Relaxed structures from a DFT study of gaseous PhNMe2; name: N,N-dimethylaniline

They can include metastable forms and fragments. An ion may have rearranged or come apart. Learned potentials proposed many of the starting structures.

The neutral form of the molecule with SMILES CN(C)c1ccccc1 (8 C, 11 H and 1 N atoms, singlet), relaxed in ωB97X-D3(BJ):
20
pbc="F F F"
C -2.152 1.037 0.024
N -1.33 -0.153 0.102
C -1.901 -1.401 -0.362
C 0.054 -0.012 0.112
C 0.66 1.248 0.308
C 2.048 1.375 0.348
C 2.88 0.267 0.186
C 2.29 -0.98 -0.021
C 0.904 -1.125 -0.064
H -3.21 0.744 0.021
H -1.993 1.687 0.899
H -1.954 1.636 -0.887
H -1.615 -1.642 -1.405
H -1.59 -2.241 0.279
H -2.995 -1.337 -0.31
H 0.049 2.141 0.435
H 2.483 2.367 0.506
H 3.967 0.374 0.215
H 2.918 -1.866 -0.157
H 0.487 -2.118 -0.232

The cation of the molecule with SMILES CN(C)c1ccccc1 (8 C, 11 H and 1 N atoms, charge +1, doublet), relaxed in ωB97X-D3(BJ):
20
pbc="F F F"
C -1.706 -1.671 0.231
N -1.206 -0.372 -0.238
C -2.132 0.487 -0.987
C 0.058 0.018 0.011
C 0.547 1.274 -0.483
C 1.844 1.661 -0.222
C 2.698 0.833 0.532
C 2.235 -0.403 1.026
C 0.943 -0.814 0.777
H -2.725 -1.815 -0.14
H -1.07 -2.482 -0.151
H -1.718 -1.697 1.33
H -2.219 1.467 -0.498
H -1.774 0.618 -2.019
H -3.118 0.013 -1.01
H -0.097 1.927 -1.072
H 2.21 2.617 -0.604
H 3.724 1.149 0.734
H 2.902 -1.04 1.611
H 0.602 -1.771 1.171

The neutral form of the molecule with SMILES [CH2]N(C)c1ccccc1 (8 C, 10 H and 1 N atoms, doublet), relaxed in ωB97X-D3(BJ):
19
pbc="F F F"
C 2.169 0.024 -1.256
N 1.419 -0.199 -0.118
C 2.1 -0.595 1.101
C 0.033 -0.013 -0.095
C -0.703 0.059 -1.295
C -2.081 0.257 -1.267
C -2.765 0.383 -0.056
C -2.042 0.302 1.135
C -0.661 0.109 1.124
H 1.774 0.698 -2.016
H 3.242 -0.143 -1.178
H 2.205 0.248 1.807
H 3.105 -0.957 0.845
H 1.556 -1.41 1.603
H -0.194 -0.074 -2.25
H -2.63 0.303 -2.212
H -3.847 0.538 -0.041
H -2.557 0.398 2.095
H -0.126 0.071 2.073

The cation of the molecule with SMILES [CH2]N(C)c1ccccc1 (8 C, 10 H and 1 N atoms, charge +1, singlet), relaxed in ωB97X-D3(BJ):
19
pbc="F F F"
C 1.695 1.04 -1.414
N 1.374 0.219 -0.494
C 2.361 -0.675 0.145
C -0.011 0.085 -0.06
C -0.983 -0.197 -1.019
C -2.311 -0.32 -0.606
C -2.642 -0.164 0.741
C -1.65 0.115 1.686
C -0.319 0.237 1.292
H 0.927 1.691 -1.841
H 2.731 1.089 -1.762
H 2.381 -0.463 1.222
H 3.351 -0.504 -0.292
H 2.034 -1.711 -0.015
H -0.71 -0.344 -2.067
H -3.085 -0.549 -1.342
H -3.683 -0.264 1.059
H -1.915 0.243 2.738
H 0.454 0.471 2.029

The anion of the molecule with SMILES [CH2]N(C)c1ccccc1 (8 C, 10 H and 1 N atoms, charge -1, singlet), relaxed in ωB97X-D3(BJ):
19
pbc="F F F"
C 2.289 -0.211 1.327
N 1.468 -0.191 0.092
C 2.155 -0.376 -1.167
C 0.124 -0.012 0.055
C -0.627 -0.001 -1.162
C -2.01 0.184 -1.163
C -2.727 0.369 0.023
C -2.005 0.361 1.227
C -0.629 0.177 1.255
H 1.883 -1.007 1.992
H 2.12 0.751 1.862
H 1.798 -1.273 -1.717
H 3.216 -0.501 -0.926
H 2.036 0.494 -1.847
H -0.12 -0.14 -2.117
H -2.538 0.184 -2.124
H -3.812 0.515 0.012
H -2.534 0.504 2.177
H -0.086 0.173 2.2
